Relaxed point defects in InAl7Sb8 (C2)

Each is one defect in a periodic cell, named by the atoms that it adds and removes. Nearby atoms may have rearranged, and its site needn't be the most stable one. Unless it was free, the lattice is the bulk crystal's, which may come from another functional.

One interstitial H atom (Al21HIn3Sb24, charge -1), loosely relaxed in r2SCAN+rVV10:
49
Lattice="6.93 9.3036 0.0006 6.93 -9.3036 0.0006 5.5439 0 -11.0893" pbc="T T T"
In 12.497 -3.105 -11.014
Sb 10.277 -1.458 -10.458
Sb 17.257 1.702 -10.386
Sb 10.28 4.736 -10.38
Al 8.329 -3.107 -9.698
Al 15.269 0.048 -9.726
Al 8.226 3.179 -9.668
Sb 6.248 -1.623 -8.944
Sb 13.15 1.477 -8.949
Sb 13.25 -4.535 -8.72
Al 10.979 0.045 -8.404
Al 11.144 -6.117 -8.315
Al 11.054 6.207 -8.302
Sb 15.968 -1.481 -7.664
Sb 8.975 -4.684 -7.64
Sb 8.97 1.596 -7.642
Al 6.945 -0.004 -6.936
Al 13.823 3.098 -6.946
Al 13.928 -2.733 -6.478
Sb 11.533 -1.583 -6.42
Sb 4.885 1.574 -6.29
Sb 11.747 4.646 -6.249
Al 9.738 -9.245 -5.611
Al 9.584 -3.137 -5.565
Al 9.73 3.034 -5.504
H 14.126 -1.557 -5.097
Sb 14.591 1.574 -4.9
Sb 7.574 -1.547 -4.846
Sb 7.667 4.595 -4.794
Al 12.855 -0.405 -4.454
Al 5.491 -3.081 -4.179
Al 5.539 3.109 -4.209
Sb 10.606 1.401 -3.578
Sb 10.384 -4.645 -3.507
Sb 3.405 -1.528 -3.532
Al 8.41 0.059 -2.871
Al 8.301 -6.181 -2.827
Al 8.334 6.166 -2.764
Sb 6.21 -4.676 -2.157
Sb 6.239 1.487 -2.217
Sb 13.155 -1.663 -2.137
Al 4.131 0.024 -1.488
Al 11.083 3.044 -1.518
Al 11.042 -3.091 -1.42
Sb 9.069 -1.431 -0.758
Sb 2.153 1.671 -0.738
Sb 9.129 4.689 -0.722
In 6.917 -9.271 -0.015
In 6.909 3.119 -0.032

One interstitial H atom (Al21HIn3Sb24, atomic moments summing to 0.4 μB), loosely relaxed in r2SCAN+rVV10:
49
Lattice="6.93 9.3036 0.0006 6.93 -9.3036 0.0006 5.5439 0 -11.0893" pbc="T T T"
In 12.462 -3.068 -11.075
Sb 10.28 -1.441 -10.39
Sb 17.224 1.664 -10.381
Sb 10.324 4.752 -10.259
Al 8.288 -3.095 -9.764
Al 8.307 3.133 -9.66
Al 15.22 0.079 -9.629
Sb 13.153 -4.702 -8.914
Sb 6.243 -1.616 -8.947
Sb 13.132 1.54 -8.904
Al 11.038 -6.185 -8.291
Al 11.043 0.017 -8.302
Al 11.077 6.231 -8.217
Sb 8.931 -4.649 -7.708
Sb 15.91 -1.534 -7.609
Sb 8.983 1.56 -7.607
Al 13.844 -3.093 -6.921
Al 6.942 -0.038 -6.935
Al 13.828 3.119 -6.889
Sb 11.726 -1.584 -6.286
Sb 4.842 1.479 -6.319
Sb 11.766 4.665 -6.192
Al 9.616 -3.078 -5.68
Al 16.602 0.011 -5.552
Al 9.685 3.119 -5.553
Sb 14.468 1.475 -4.874
Sb 7.603 4.652 -4.871
Sb 7.607 -1.548 -4.83
Al 5.573 3.02 -4.284
Al 5.516 -3.077 -4.155
Al 12.384 -0.046 -4.218
Sb 10.227 -4.998 -4.002
Sb 3.433 -1.53 -3.489
Sb 10.376 1.563 -3.497
Al 8.234 -6.27 -2.851
Al 8.318 0.031 -2.8
Al 8.292 6.22 -2.838
H 10.606 -3.918 -2.296
Sb 6.218 -4.687 -2.163
Sb 13.136 -1.578 -2.175
Sb 6.195 1.513 -2.188
Al 4.12 0.029 -1.433
Al 11.071 3.118 -1.437
Al 11.103 -2.921 -1.151
Sb 9.067 4.742 -0.79
Sb 9.037 -1.365 -0.66
Sb 2.165 1.693 -0.729
In 6.935 -9.252 -0.009
In 6.91 3.141 -0.014

One interstitial H atom (Al56HIn8Sb64, charge +1), relaxed in r2SCAN+rVV10:
129
Lattice="-8.3162 -6.2024 -11.0906 -12.4739 3.1012 11.0887 -6.93 15.506 -0.0006" pbc="T T T"
Al -12.47 0.019 -9.693
Al -12.461 6.204 -9.686
Sb -14.537 7.68 -8.926
Al -9.71 -3.099 -8.304
Al -9.727 3.114 -8.297
Al -16.649 6.199 -8.295
Sb -11.793 -1.567 -7.637
Sb -11.786 4.657 -7.61
Al -13.869 -3.104 -6.913
Al -13.856 3.112 -6.909
Al -13.835 9.275 -6.919
Sb -8.995 1.546 -6.259
Sb -15.952 4.636 -6.251
Sb -15.948 10.8 -6.286
Al -11.123 0.08 -5.646
Al -11.092 6.205 -5.551
Al -18.019 9.274 -5.554
Sb -6.215 -1.562 -4.861
Sb -20.123 10.784 -4.89
Sb -13.18 1.549 -4.835
Sb -13.165 7.731 -4.844
Al -15.272 0.001 -4.199
Al -8.339 3.131 -4.213
Al -15.257 6.195 -4.196
Al -15.158 12.313 -4.24
Sb -10.504 -1.8 -3.825
Sb -17.329 1.552 -3.482
Sb -10.393 4.669 -3.482
Sb -17.326 7.74 -3.487
Sb -10.39 10.851 -3.486
Al -5.496 -0.019 -2.813
Al -12.457 3.135 -2.82
Al -19.391 6.195 -2.811
Al -12.445 9.296 -2.811
Al -19.496 12.306 -2.813
H -10.154 -0.912 -2.31
Sb -14.575 -1.595 -2.179
Sb -7.59 1.521 -2.217
Sb -14.573 4.599 -2.171
Sb -21.492 7.69 -2.172
Sb -7.636 7.696 -2.18
Sb -14.559 10.779 -2.16
Al -16.65 -3.091 -1.414
Al -16.645 3.108 -1.419
Al -9.708 6.218 -1.415
Al -16.643 9.291 -1.424
Al -9.697 12.404 -1.425
Al -9.597 0.253 -1.098
Sb -18.63 -1.456 -0.725
Sb -11.753 1.695 -0.69
Sb -18.626 4.742 -0.724
Sb -4.755 4.749 -0.739
Sb -11.696 7.841 -0.72
Sb -18.619 10.936 -0.721
Sb -11.675 14.045 -0.723
In -20.782 -3.098 -0.006
In -13.873 -0.011 0.033
In -20.787 3.111 -0.006
In -6.911 3.135 0.006
In -13.854 6.213 0.004
In -20.795 9.307 0.004
In -6.927 9.311 -0.006
In -13.813 12.406 0
Sb -16.025 1.644 0.722
Sb -2.157 1.637 0.71
Sb -22.949 4.741 0.712
Sb -9.09 4.744 0.72
Sb -16.022 7.836 0.72
Sb -22.951 10.944 0.716
Sb -9.089 10.938 0.714
Sb -15.99 14.009 0.793
Al -18.003 0.001 1.414
Al -18.009 6.206 1.414
Al -11.071 9.307 1.415
Al -18.031 12.405 1.43
Al -11.068 15.514 1.416
Al -11.087 3.146 1.455
Sb -20.077 1.488 2.164
Sb -6.223 1.485 2.166
Sb -13.167 4.613 2.199
Sb -20.081 7.689 2.175
Sb -6.224 7.696 2.179
Sb -13.147 10.784 2.182
Sb -20.087 13.891 2.202
Al -15.263 3.101 2.81
Al -8.333 6.21 2.808
Al -15.263 9.302 2.803
Al -22.202 12.397 2.809
Al -15.249 15.514 2.861
Sb -10.395 1.551 3.487
Sb -17.324 4.651 3.479
Sb -10.397 7.752 3.482
Sb -17.329 10.841 3.481
Sb -10.398 13.943 3.471
Sb -24.258 13.952 3.481
Al -19.389 3.094 4.166
Al -12.462 6.211 4.203
Al -19.4 9.295 4.186
Al -12.46 12.393 4.191
Al -19.386 15.504 4.206
Sb -14.553 1.532 4.843
Sb -7.636 4.633 4.843
Sb -14.558 7.744 4.846
Sb -21.49 10.831 4.845
Sb -14.563 13.906 4.862
Al -16.623 6.201 5.534
Al -9.7 9.299 5.541
Al -16.644 12.389 5.545
Al -23.546 15.496 5.537
Al -9.701 3.099 5.55
Sb -11.769 4.635 6.246
Sb -18.694 7.733 6.239
Sb -11.771 10.829 6.244
Sb -18.7 13.934 6.254
Al -13.861 3.099 6.894
Al -13.868 9.303 6.901
Al -20.799 12.399 6.896
Al -13.896 15.474 6.905
Sb -15.929 4.652 7.595
Sb -15.935 10.851 7.606
Sb -15.933 17.057 7.609
Al -11.074 6.206 8.281
Al -18.004 9.312 8.272
Al -18 15.512 8.283
Sb -13.179 7.698 8.913
Sb -20.109 17.002 8.907
Al -15.249 6.209 9.663
Al -15.257 12.413 9.667
Sb -17.242 14.042 10.359
